Relaxed structures: I-42d AgAlSe2(101) on C2/m Ga2O3(100)

2 cells of AgAlSe2(101) on 4 of Ga2O3(100), with [010] along [001]; the film is strained by −2.0% and −2.8% in the plane and +2.7% along its normal. The learned potential PET-MAD placed the film on the substrate, for up to three pairs of terminations. DFT then relaxed up to 6 Å on each side of the interface, with the rest of the substrate held and the rest of the film rigid, and the same atoms of each slab alone.

The interface (16 Ag, 16 Al, 64 Ga, 96 O and 32 Se atoms), relaxed in r2SCAN+rVV10:
224
Lattice="0 5.807 0 -12.1587 0 0 0 0 57.6" pbc="T T F"
O -10.641 1.219 6.87
O -7.601 1.219 6.87
O -4.562 1.219 6.87
O -1.522 1.219 6.87
O -10.639 4.522 6.888
O -7.599 4.522 6.888
O -4.56 4.522 6.888
O -1.52 4.522 6.888
Ga -9.121 5.777 7.147
Ga -6.081 5.777 7.147
Ga -3.042 5.777 7.147
Ga -0.002 5.777 7.147
Ga -10.639 2.866 7.748
Ga -7.6 2.866 7.748
Ga -4.56 2.866 7.748
Ga -1.52 2.866 7.748
O -9.12 2.854 8.81
O -6.08 2.854 8.81
O -3.04 2.854 8.81
O 0 2.854 8.81
O -9.119 5.8 9.038
O -6.079 5.8 9.038
O -3.04 5.8 9.038
O 0 5.8 9.038
Ga -10.639 5.769 10.052
Ga -7.599 5.769 10.052
Ga -4.559 5.769 10.052
Ga -1.52 5.769 10.052
Ga -9.121 2.958 10.758
Ga -6.081 2.958 10.758
Ga -3.042 2.958 10.758
Ga -0.002 2.958 10.758
O -10.641 4.153 10.893
O -7.601 4.153 10.893
O -4.561 4.153 10.893
O -1.522 4.153 10.893
O -10.64 1.573 10.963
O -7.6 1.573 10.963
O -4.561 1.573 10.963
O -1.521 1.573 10.963
O -9.119 2.749 12.782
O -6.079 2.749 12.782
O -3.04 2.749 12.782
O 0 2.749 12.782
O -9.119 0.141 12.87
O -6.079 0.141 12.87
O -3.04 0.141 12.87
O 0 0.141 12.87
Ga -10.639 1.353 12.95
Ga -7.599 1.353 12.95
Ga -4.559 1.353 12.95
Ga -1.52 1.353 12.95
Ga -9.119 4.341 13.758
Ga -6.079 4.341 13.758
Ga -3.04 4.341 13.758
Ga 0 4.341 13.758
O -10.639 4.299 14.796
O -7.599 4.299 14.796
O -4.559 4.299 14.796
O -1.52 4.299 14.796
O -10.639 1.485 14.88
O -7.599 1.485 14.88
O -4.559 1.485 14.88
O -1.52 1.485 14.88
Ga -9.119 1.442 15.919
Ga -6.079 1.442 15.919
Ga -3.04 1.442 15.919
Ga 0 1.442 15.919
Ga -10.639 4.431 16.727
Ga -7.599 4.431 16.727
Ga -4.559 4.431 16.727
Ga -1.52 4.431 16.727
O -9.119 5.643 16.806
O -6.079 5.643 16.806
O -3.04 5.643 16.806
O 0 5.643 16.806
O -9.119 3.035 16.895
O -6.079 3.035 16.895
O -3.04 3.035 16.895
O 0 3.035 16.895
O -10.639 4.206 18.723
O -7.599 4.206 18.723
O -4.559 4.206 18.723
O -1.52 4.206 18.723
O -10.639 1.599 18.811
O -7.599 1.599 18.811
O -4.559 1.599 18.811
O -1.52 1.599 18.811
Ga -9.119 2.811 18.891
Ga -6.079 2.811 18.891
Ga -3.04 2.811 18.891
Ga 0 2.811 18.891
Ga -10.639 5.799 19.699
Ga -7.599 5.799 19.699
Ga -4.559 5.799 19.699
Ga -1.52 5.799 19.699
O -9.119 5.756 20.738
O -6.079 5.756 20.738
O -3.04 5.756 20.738
O 0 5.756 20.738
O -9.119 2.943 20.821
O -6.079 2.943 20.821
O -3.04 2.943 20.821
O 0 2.943 20.821
Ga -10.639 2.9 21.86
Ga -7.599 2.9 21.86
Ga -4.559 2.9 21.86
Ga -1.52 2.9 21.86
Ga -9.119 0.081 22.668
Ga -6.079 0.081 22.668
Ga -3.04 0.081 22.668
Ga 0 0.081 22.668
O -10.639 1.293 22.748
O -7.599 1.293 22.748
O -4.559 1.293 22.748
O -1.52 1.293 22.748
O -10.639 4.492 22.836
O -7.599 4.492 22.836
O -4.559 4.492 22.836
O -1.52 4.492 22.836
O -6.076 3.089 24.639
O -6.075 5.657 24.628
O -12.154 3.062 24.742
O -12.153 5.668 24.66
O -9.129 5.683 24.681
O -3.041 5.651 24.669
O -9.142 3.104 24.78
O -3.034 3.063 24.753
Ga -7.593 4.278 24.83
Ga -4.56 4.268 24.837
Ga -1.516 4.265 24.846
Ga -10.663 4.293 24.857
Ga -6.068 1.481 25.473
Ga -2.999 1.448 25.613
Ga -12.133 1.459 25.629
Ga -9.142 1.48 25.627
O -4.589 1.447 26.536
O -7.547 1.53 26.53
O -1.484 1.353 26.637
O -10.642 1.437 26.689
O -4.632 4.335 26.793
O -1.533 4.32 26.782
O -10.717 4.423 26.827
O -7.536 4.425 26.754
Ga -9.106 4.473 27.735
Ga -3.082 4.287 27.809
Ga -0.066 4.246 27.882
Ga -6.094 4.45 27.902
Ga -4.485 1.329 28.404
Ga -7.597 1.532 28.402
O -3.032 0.15 28.541
O -9.027 0.291 28.539
Ga -1.576 1.395 28.575
Ga -10.478 1.651 28.638
O -3.098 2.617 28.553
O -9.018 2.85 28.569
O -6.082 0.346 28.673
O -0.039 2.568 28.669
O -6.235 2.875 29.021
O -0.275 5.634 29.136
Se -4.148 4.337 30.747
Al -0.154 0.05 30.946
Al -6.169 3.237 30.881
Se -10.288 1.252 31.018
Se -1.989 1.481 31.401
Se -8.165 4.402 31.372
Al -3.869 0.246 32.276
Al -9.895 3.144 32.39
Se -5.815 1.577 32.575
Se -11.904 4.363 32.736
Ag -1.782 2.907 33.632
Ag -7.684 5.748 33.555
Se -9.442 1.838 34.326
Se -3.469 4.822 34.288
Ag -11.39 0.098 34.821
Ag -5.336 2.95 34.785
Se -1.149 1.675 35.835
Se -7.228 4.578 35.835
Al -2.949 0.202 36.27
Al -9.028 3.106 36.27
Se -4.813 1.493 36.967
Se -10.892 4.396 36.967
Al -6.68 0.201 37.656
Al -0.6 3.104 37.656
Se -8.483 1.67 38.089
Se -2.404 4.574 38.089
Ag -10.426 0.162 39.019
Ag -4.347 3.066 39.019
Se -0.155 1.88 39.654
Se -6.234 4.783 39.654
Ag -2.034 0.15 40.287
Ag -8.114 3.054 40.287
Se -3.969 1.675 41.212
Se -10.048 4.578 41.212
Al -5.769 0.202 41.648
Al -11.848 3.106 41.648
Se -7.633 1.493 42.344
Se -1.553 4.396 42.344
Al -9.5 0.201 43.033
Al -3.42 3.104 43.033
Se -11.303 1.67 43.466
Se -5.224 4.574 43.466
Ag -1.087 0.162 44.396
Ag -7.167 3.066 44.396
Se -2.975 1.88 45.031
Se -9.054 4.783 45.031
Ag -4.854 0.15 45.664
Ag -10.934 3.054 45.664
Se -6.788 1.678 46.596
Se -0.709 4.582 46.596
Al -8.598 0.212 47.017
Al -2.518 3.116 47.017
Se -10.499 1.477 47.714
Se -4.419 4.38 47.714
Al -0.162 0.132 48.516
Al -6.241 3.035 48.516
Se -2.121 1.533 48.761
Se -8.2 4.436 48.761
Ag -4.491 0.516 49.419
Ag -10.57 3.42 49.419
Ag -7.257 0.492 50.086
Ag -1.177 3.395 50.086
Se -5.76 2.337 50.716
Se -11.839 5.24 50.716

The strained slab of I-42d AgAlSe2(101) alone (16 Ag, 16 Al and 32 Se atoms), relaxed in r2SCAN+rVV10:
64
Lattice="0 5.807 0 -12.1587 0 0 0 0 33.6" pbc="T T F"
Se -10.483 1.608 6.702
Se -4.403 4.511 6.702
Se -2.139 1.59 7.501
Se -8.218 4.493 7.501
Al -0.055 0.6 7.806
Al -6.134 3.504 7.806
Al -3.854 0.218 8.408
Al -9.934 3.122 8.408
Se -5.788 1.549 9.024
Se -11.868 4.452 9.024
Ag -1.741 2.847 9.739
Ag -7.821 5.75 9.739
Se -9.468 1.921 10.442
Se -3.388 4.824 10.442
Ag -11.365 0.203 11.061
Ag -5.286 3.106 11.061
Se -1.187 1.696 12.019
Se -7.266 4.599 12.019
Al -2.987 0.223 12.454
Al -9.067 3.127 12.454
Se -4.851 1.514 13.151
Se -10.93 4.417 13.151
Al -6.718 0.222 13.84
Al -0.639 3.125 13.84
Se -8.522 1.691 14.273
Se -2.442 4.595 14.273
Ag -10.464 0.183 15.203
Ag -4.385 3.087 15.203
Se -0.193 1.901 15.838
Se -6.272 4.804 15.838
Ag -2.073 0.171 16.471
Ag -8.152 3.075 16.471
Se -4.007 1.696 17.396
Se -10.086 4.599 17.396
Al -5.807 0.223 17.832
Al -11.887 3.127 17.832
Se -7.671 1.514 18.529
Se -1.592 4.417 18.529
Al -9.538 0.222 19.217
Al -3.459 3.125 19.217
Se -11.342 1.691 19.65
Se -5.262 4.595 19.65
Ag -1.126 0.183 20.58
Ag -7.205 3.087 20.58
Se -3.013 1.901 21.215
Se -9.092 4.804 21.215
Ag -4.893 0.171 21.848
Ag -10.972 3.075 21.848
Se -6.827 1.699 22.78
Se -0.747 4.603 22.78
Al -8.636 0.233 23.201
Al -2.557 3.137 23.201
Se -10.537 1.498 23.898
Se -4.458 4.401 23.898
Al -0.2 0.152 24.7
Al -6.279 3.056 24.7
Se -2.159 1.554 24.945
Se -8.239 4.457 24.945
Ag -4.529 0.537 25.603
Ag -10.609 3.441 25.603
Ag -7.295 0.513 26.27
Ag -1.216 3.416 26.27
Se -5.798 2.358 26.9
Se -11.878 5.261 26.9

The interface (16 Ag, 16 Al, 64 Ga, 96 O and 32 Se atoms), relaxed in r2SCAN+rVV10:
224
Lattice="0 5.807 0 -12.1587 0 0 0 0 57.6" pbc="T T F"
O -10.641 1.219 6.595
O -7.601 1.219 6.595
O -4.562 1.219 6.595
O -1.522 1.219 6.595
O -10.639 4.522 6.613
O -7.599 4.522 6.613
O -4.56 4.522 6.613
O -1.52 4.522 6.613
Ga -9.121 5.777 6.872
Ga -6.081 5.777 6.872
Ga -3.042 5.777 6.872
Ga -0.002 5.777 6.872
Ga -10.639 2.866 7.472
Ga -7.6 2.866 7.472
Ga -4.56 2.866 7.472
Ga -1.52 2.866 7.472
O -9.12 2.854 8.534
O -6.08 2.854 8.534
O -3.04 2.854 8.534
O 0 2.854 8.534
O -9.119 5.8 8.762
O -6.079 5.8 8.762
O -3.04 5.8 8.762
O 0 5.8 8.762
Ga -10.639 5.769 9.777
Ga -7.599 5.769 9.777
Ga -4.559 5.769 9.777
Ga -1.52 5.769 9.777
Ga -9.121 2.958 10.483
Ga -6.081 2.958 10.483
Ga -3.042 2.958 10.483
Ga -0.002 2.958 10.483
O -10.641 4.153 10.618
O -7.601 4.153 10.618
O -4.561 4.153 10.618
O -1.522 4.153 10.618
O -10.64 1.573 10.687
O -7.6 1.573 10.687
O -4.561 1.573 10.687
O -1.521 1.573 10.687
O -9.119 2.749 12.506
O -6.079 2.749 12.506
O -3.04 2.749 12.506
O 0 2.749 12.506
O -9.119 0.141 12.594
O -6.079 0.141 12.594
O -3.04 0.141 12.594
O 0 0.141 12.594
Ga -10.639 1.353 12.674
Ga -7.599 1.353 12.674
Ga -4.559 1.353 12.674
Ga -1.52 1.353 12.674
Ga -9.119 4.341 13.482
Ga -6.079 4.341 13.482
Ga -3.04 4.341 13.482
Ga 0 4.341 13.482
O -10.639 4.299 14.521
O -7.599 4.299 14.521
O -4.559 4.299 14.521
O -1.52 4.299 14.521
O -10.639 1.485 14.605
O -7.599 1.485 14.605
O -4.559 1.485 14.605
O -1.52 1.485 14.605
Ga -9.119 1.442 15.643
Ga -6.079 1.442 15.643
Ga -3.04 1.442 15.643
Ga 0 1.442 15.643
Ga -10.639 4.431 16.451
Ga -7.599 4.431 16.451
Ga -4.559 4.431 16.451
Ga -1.52 4.431 16.451
O -9.119 5.643 16.531
O -6.079 5.643 16.531
O -3.04 5.643 16.531
O 0 5.643 16.531
O -9.119 3.035 16.619
O -6.079 3.035 16.619
O -3.04 3.035 16.619
O 0 3.035 16.619
O -10.639 4.206 18.448
O -7.599 4.206 18.448
O -4.559 4.206 18.448
O -1.52 4.206 18.448
O -10.639 1.599 18.536
O -7.599 1.599 18.536
O -4.559 1.599 18.536
O -1.52 1.599 18.536
Ga -9.119 2.811 18.616
Ga -6.079 2.811 18.616
Ga -3.04 2.811 18.616
Ga 0 2.811 18.616
Ga -10.639 5.799 19.423
Ga -7.599 5.799 19.423
Ga -4.559 5.799 19.423
Ga -1.52 5.799 19.423
O -9.119 2.943 20.546
O -6.079 2.943 20.546
O -3.04 2.943 20.546
O 0 2.943 20.546
O -9.119 5.756 20.462
O -6.079 5.756 20.462
O -3.04 5.756 20.462
O 0 5.756 20.462
Ga -10.639 2.9 21.585
Ga -7.599 2.9 21.585
Ga -4.559 2.9 21.585
Ga -1.52 2.9 21.585
Ga -9.119 0.081 22.393
Ga -6.079 0.081 22.393
Ga -3.04 0.081 22.393
Ga 0 0.081 22.393
O -10.639 1.293 22.473
O -7.599 1.293 22.473
O -4.559 1.293 22.473
O -1.52 1.293 22.473
O -10.639 4.492 22.561
O -7.599 4.492 22.561
O -4.559 4.492 22.561
O -1.52 4.492 22.561
O -9.118 3.084 24.448
O -6.081 3.086 24.437
O -9.116 5.664 24.379
O -6.083 5.663 24.375
O -3.033 5.672 24.389
O -0.004 5.67 24.384
O -3.032 3.082 24.471
O -0.005 3.081 24.462
Ga -10.639 4.278 24.568
Ga -7.598 4.281 24.573
Ga -4.559 4.278 24.57
Ga -1.519 4.285 24.571
Ga -9.121 1.469 25.289
Ga -6.079 1.471 25.276
Ga -3.017 1.469 25.332
Ga -0.02 1.469 25.318
O -10.641 1.43 26.302
O -7.595 1.448 26.302
O -4.568 1.444 26.295
O -1.511 1.43 26.38
O -10.625 4.383 26.508
O -7.595 4.38 26.526
O -4.583 4.394 26.507
O -1.513 4.394 26.518
Ga -3.051 4.389 27.547
Ga -12.146 4.363 27.554
Ga -9.115 4.371 27.583
Ga -6.083 4.385 27.593
Ga -10.629 1.468 28.185
Ga -7.607 1.455 28.189
Ga -4.553 1.462 28.178
Ga -1.53 1.492 28.32
O -9.131 0.223 28.423
O -6.075 0.235 28.438
O -3.066 0.204 28.447
O -12.121 2.721 28.424
O -9.116 2.716 28.435
O -3.083 2.742 28.387
O -12.121 0.164 28.518
O -6.074 2.728 28.473
Se -7.768 4.571 30.914
Se -1.786 1.623 31.001
Ag -0.156 5.476 30.998
Ag -6.162 2.661 31.101
Ag -8.903 2.615 32.098
Ag -2.894 5.408 32.085
Se -5.204 0.917 32.629
Se -11.275 3.84 32.604
Al -7.128 5.321 33.02
Al -1.005 2.442 33.056
Se -8.929 0.818 33.918
Se -2.838 3.691 33.951
Al -10.843 5.317 34.448
Al -4.781 2.406 34.453
Se -0.471 0.995 34.871
Se -6.552 3.913 34.871
Ag -8.502 2.508 35.923
Ag -2.429 5.417 35.93
Se -4.434 1.182 36.478
Se -10.513 4.086 36.478
Ag -0.234 2.356 37.111
Ag -6.313 5.26 37.111
Se -8.248 0.977 38.036
Se -2.168 3.881 38.036
Al -3.969 2.408 38.472
Al -10.048 5.311 38.472
Se -11.912 0.795 39.169
Se -5.832 3.699 39.169
Al -7.699 2.407 39.857
Al -1.62 5.31 39.857
Se -3.424 0.973 40.29
Se -9.503 3.876 40.29
Ag -11.446 2.368 41.22
Ag -5.366 5.272 41.22
Se -7.254 1.182 41.855
Se -1.174 4.086 41.855
Ag -3.054 2.356 42.488
Ag -9.133 5.26 42.488
Se -11.068 0.977 43.413
Se -4.988 3.881 43.413
Al -6.789 2.408 43.849
Al -0.709 5.311 43.849
Se -2.573 0.795 44.546
Se -8.652 3.699 44.546
Al -10.519 2.407 45.234
Al -4.44 5.31 45.234
Se -6.244 0.973 45.668
Se -0.164 3.876 45.668
Ag -2.138 2.4 46.626
Ag -8.217 5.303 46.626
Se -10.119 1.2 47.24
Se -4.039 4.103 47.24
Ag -5.711 2.158 47.93
Ag -11.79 5.061 47.93
Se -1.658 0.834 48.664
Se -7.737 3.738 48.664
Al -9.669 2.402 49.288
Al -3.59 5.305 49.288
Al -1.309 2.792 49.874
Al -7.389 5.696 49.874
Se -5.306 0.886 50.169
Se -11.385 3.79 50.169
Se -9.124 0.881 50.988
Se -3.045 3.785 50.988

The strained slab of I-42d AgAlSe2(101) alone (16 Ag, 16 Al and 32 Se atoms), relaxed in r2SCAN+rVV10:
64
Lattice="0 5.807 0 -12.1587 0 0 0 0 33.6" pbc="T T F"
Se -1.644 1.671 6.703
Se -7.723 4.574 6.704
Ag -6.212 2.737 7.315
Ag -0.133 5.64 7.316
Ag -8.972 2.744 8.014
Ag -2.893 5.648 8.014
Se -5.266 0.874 8.641
Se -11.345 3.777 8.641
Al -1.144 2.375 8.897
Al -7.223 5.279 8.897
Se -9.036 0.81 9.727
Se -2.957 3.713 9.727
Al -4.863 2.442 10.397
Al -10.943 5.346 10.397
Se -0.587 1.014 10.812
Se -6.666 3.917 10.812
Ag -8.593 2.401 11.77
Ag -2.514 5.305 11.77
Se -4.424 1.207 12.388
Se -10.503 4.111 12.388
Ag -0.224 2.381 13.021
Ag -6.303 5.285 13.021
Se -8.238 1.002 13.946
Se -2.158 3.906 13.946
Al -3.959 2.433 14.381
Al -10.038 5.336 14.381
Se -11.902 0.82 15.078
Se -5.822 3.723 15.078
Al -7.689 2.432 15.767
Al -1.61 5.335 15.767
Se -3.414 0.998 16.2
Se -9.493 3.901 16.2
Ag -11.436 2.393 17.13
Ag -5.356 5.297 17.13
Se -7.244 1.207 17.765
Se -1.164 4.111 17.765
Ag -3.044 2.381 18.398
Ag -9.123 5.285 18.398
Se -11.058 1.002 19.323
Se -4.978 3.906 19.323
Al -6.779 2.433 19.759
Al -0.7 5.336 19.759
Se -2.563 0.82 20.455
Se -8.642 3.723 20.455
Al -10.509 2.432 21.144
Al -4.43 5.335 21.144
Se -6.234 0.998 21.577
Se -0.154 3.901 21.577
Ag -2.128 2.425 22.535
Ag -8.207 5.328 22.535
Se -10.109 1.224 23.15
Se -4.029 4.128 23.15
Ag -5.701 2.182 23.839
Ag -11.78 5.086 23.839
Se -1.648 0.859 24.574
Se -7.727 3.763 24.574
Al -9.659 2.427 25.197
Al -3.58 5.33 25.197
Al -1.3 2.817 25.784
Al -7.379 5.721 25.784
Se -5.296 0.911 26.079
Se -11.376 3.815 26.079
Se -9.115 0.906 26.897
Se -3.035 3.81 26.897
